Relaxed crystal structures

LiFeO2 (Pmmn), relaxed in r2SCAN:
{"group": "Pmmn", "origin": 2, "cell": {"a": 2.962, "b": 3.998, "c": 6.036}, "sites": [["Fe", "2a", 0.25, 0.25, 0.6519], ["Li", "2a", 0.25, 0.25, 0.1104], ["O", "2b", 0.25, 0.75, 0.143], ["O", "2b", 0.25, 0.75, 0.6069]]}

KLiFe2O4 (P21), relaxed in r2SCAN:
{"group": "P2_1", "cell": {"a": 7.475, "b": 5.395, "c": 5.767, "beta": 85.02}, "sites": [["Fe", "2a", 0.126, 0.0017, 0.04], ["Fe", "2a", 0.371, 0, 0.5428], ["K", "2a", 0.1331, 0.4987, 0.4047], ["Li", "2a", 0.3114, 0.4987, 0.8444], ["O", "2a", 0.1898, 0.9959, 0.3418], ["O", "2a", 0.0947, 0.3337, -0.0433], ["O", "2a", 0.2825, 0.8452, 0.8182], ["O", "2a", 0.4316, 0.3286, 0.592]]}

CsLiFe2O4 (P21), relaxed in r2SCAN:
{"group": "P2_1", "cell": {"a": 7.74, "b": 5.551, "c": 5.934, "beta": 82.06}, "sites": [["Fe", "2a", 0.1311, 0.002, 0.0179], ["Fe", "2a", 0.3738, -0.0026, 0.5136], ["Cs", "2a", 0.1342, 0.51, 0.3881], ["Li", "2a", 0.2897, 0.4954, 0.8158], ["O", "2a", 0.231, 1.013, 0.2836], ["O", "2a", 0.0785, 0.3187, 0.9288], ["O", "2a", 0.2585, 0.8411, 0.7726], ["O", "2a", 0.4345, 0.3081, 0.5937]]}

RbLiFe2O4 (P21), relaxed in r2SCAN:
{"group": "P2_1", "cell": {"a": 7.661, "b": 5.449, "c": 5.847, "beta": 83.54}, "sites": [["Fe", "2a", 0.1282, 0.002, 0.0248], ["Fe", "2a", 0.3727, 1, 0.5242], ["Rb", "2a", 0.1268, 0.5067, 0.3997], ["Li", "2a", 0.2966, 0.4979, 0.8263], ["O", "2a", 0.2135, 0.0078, 0.3067], ["O", "2a", 0.0852, 0.3258, 0.9351], ["O", "2a", 0.2627, 0.8405, 0.7852], ["O", "2a", 0.4313, 0.3211, 0.592]]}

LiFe3O5 (P21), relaxed in r2SCAN:
{"group": "P2_1", "cell": {"a": 8.593, "b": 5.211, "c": 5.655, "beta": 110.51}, "sites": [["Fe", "2a", -0.0033, 0.0226, 0.3418], ["Fe", "2a", 0.3889, 0, 0.5177], ["Fe", "2a", 0.6013, -0.0049, 0.1312], ["Li", "2a", 0.1734, 0.0303, 0.9371], ["O", "2a", -0.033, 0.3684, 0.352], ["O", "2a", 0.8099, 0.4616, 0.725], ["O", "2a", 0.5768, 0.3607, 0.1579], ["O", "2a", 0.4491, 0.3528, 0.6005], ["O", "2a", 0.2027, 0.3857, 0.8723]]}

KLiFe2O4 (Pc), relaxed in r2SCAN:
{"group": "Pc", "cell": {"a": 5.21, "b": 7.54, "c": 5.882, "beta": 88.98}, "sites": [["Fe", "2a", 0, 0.88, 0.05], ["Fe", "2a", 0.4993, 0.6296, 1.0329], ["K", "2a", 1.0095, 0.6592, 0.5502], ["Li", "2a", 0.5161, 0.0086, 0.7991], ["O", "2a", 0.8794, 0.0256, 0.8219], ["O", "2a", 0.3623, 0.8694, 0.0424], ["O", "2a", 0.8497, 0.6634, 1.0181], ["O", "2a", 0.4019, 0.4996, 0.7848]]}

RbLiFe2O4 (Pma2), relaxed in r2SCAN:
{"group": "Pma2", "cell": {"a": 5.922, "b": 7.739, "c": 5.208}, "sites": [["Rb", "2c", 0.25, 0.3348, 0], ["Li", "2a", 0, 0, 0.4843], ["Fe", "2c", 0.25, 0.6306, 0.497], ["Fe", "2c", 0.25, 0.882, 0.9978], ["O", "2a", 0, 0, 0.1188], ["O", "2b", 0, 0.5, 0.5798], ["O", "2c", 0.25, 0.67, 0.1482], ["O", "2c", 0.25, 0.866, 0.6352]]}

CsLiFe2O4 (Pma2), relaxed in r2SCAN:
{"group": "Pma2", "cell": {"a": 5.971, "b": 7.968, "c": 5.234}, "sites": [["Cs", "2c", 0.25, 0.335, 0], ["Li", "2a", 0, 0, 0.483], ["Fe", "2c", 0.25, 0.6322, 0.4911], ["Fe", "2c", 0.25, 0.8867, 0.9963], ["O", "2a", 0, 0, 0.117], ["O", "2b", 0, 0.5, 0.5546], ["O", "2c", 0.25, 0.682, 0.1486], ["O", "2c", 0.25, 0.8616, 0.6353]]}

RbLiFe2O4 (Pma2), relaxed in r2SCAN+U:
{"group": "Pma2", "cell": {"a": 5.951, "b": 7.783, "c": 5.216}, "sites": [["Rb", "2c", 0.25, 0.3355, 0], ["Li", "2a", 0, 0, 0.4841], ["Fe", "2c", 0.25, 0.6306, 0.4969], ["Fe", "2c", 0.25, 0.882, 0.9982], ["O", "2a", 0, 0, 0.1206], ["O", "2b", 0, 0.5, 0.582], ["O", "2c", 0.25, 0.6686, 0.1454], ["O", "2c", 0.25, 0.8664, 0.634]]}

RbLiFe2O4 (P-62c), relaxed in r2SCAN:
{"group": "P-62c", "cell": {"a": 5.318, "c": 10.211}, "sites": [["Li", "2a", 0, 0, 0], ["Rb", "2d", "2/3", "1/3", 0.25], ["Fe", "4f", "1/3", "2/3", 0.0702], ["O", "2c", "1/3", "2/3", 0.25], ["O", "6g", 0.3532, 0, 0]]}

KLiFe2O4 (P-62c), relaxed in r2SCAN:
{"group": "P-62c", "cell": {"a": 5.307, "c": 10.105}, "sites": [["Li", "2a", 0, 0, 0], ["K", "2d", "2/3", "1/3", 0.25], ["Fe", "4f", "1/3", "2/3", 0.0694], ["O", "2c", "1/3", "2/3", 0.25], ["O", "6g", 0.3518, 0, 0]]}

RbLiFe2O4 (P6322), relaxed in r2SCAN:
{"group": "P6_322", "cell": {"a": 5.318, "c": 10.21}, "sites": [["Li", "2a", 0, 0, 0], ["Rb", "2d", "2/3", "1/3", 0.25], ["Fe", "4f", "1/3", "2/3", 0.0702], ["O", "2c", "1/3", "2/3", 0.25], ["O", "6g", 0.3533, 0, 0]]}

KLiFe2O4 (P6322), relaxed in r2SCAN:
{"group": "P6_322", "cell": {"a": 5.307, "c": 10.105}, "sites": [["Li", "2a", 0, 0, 0], ["K", "2d", "2/3", "1/3", 0.25], ["Fe", "4f", "1/3", "2/3", 0.0694], ["O", "2c", "1/3", "2/3", 0.25], ["O", "6g", 0.3518, 0, 0]]}

KLiFe2O4 (Ama2), relaxed in r2SCAN:
{"group": "Ama2", "cell": {"a": 10.091, "b": 9.189, "c": 5.298}, "sites": [["Li", "4a", 0, 0, 0], ["K", "4b", 0.25, 0.1679, 0.4905], ["Fe", "8c", 0.0696, 0.3314, 0.995], ["O", "4a", 0, 0, 0.3535], ["O", "8c", 0.0111, 0.3233, 0.3275], ["O", "4b", 0.25, 0.3234, 0.9728]]}

KLiFe2O4 (R3), relaxed in r2SCAN:
{"group": "R3", "cell": {"a": 5.295, "c": 14.829}, "sites": [["Li", "3a", 0, 0, 0.018], ["K", "3a", 0, 0, 0.8249], ["Fe", "3a", 0, 0, 0.3607], ["Fe", "3a", 0, 0, 0.6076], ["O", "3a", 0, 0, 0.4846], ["O", "9b", 0.3431, 0.0059, -0.0115]]}
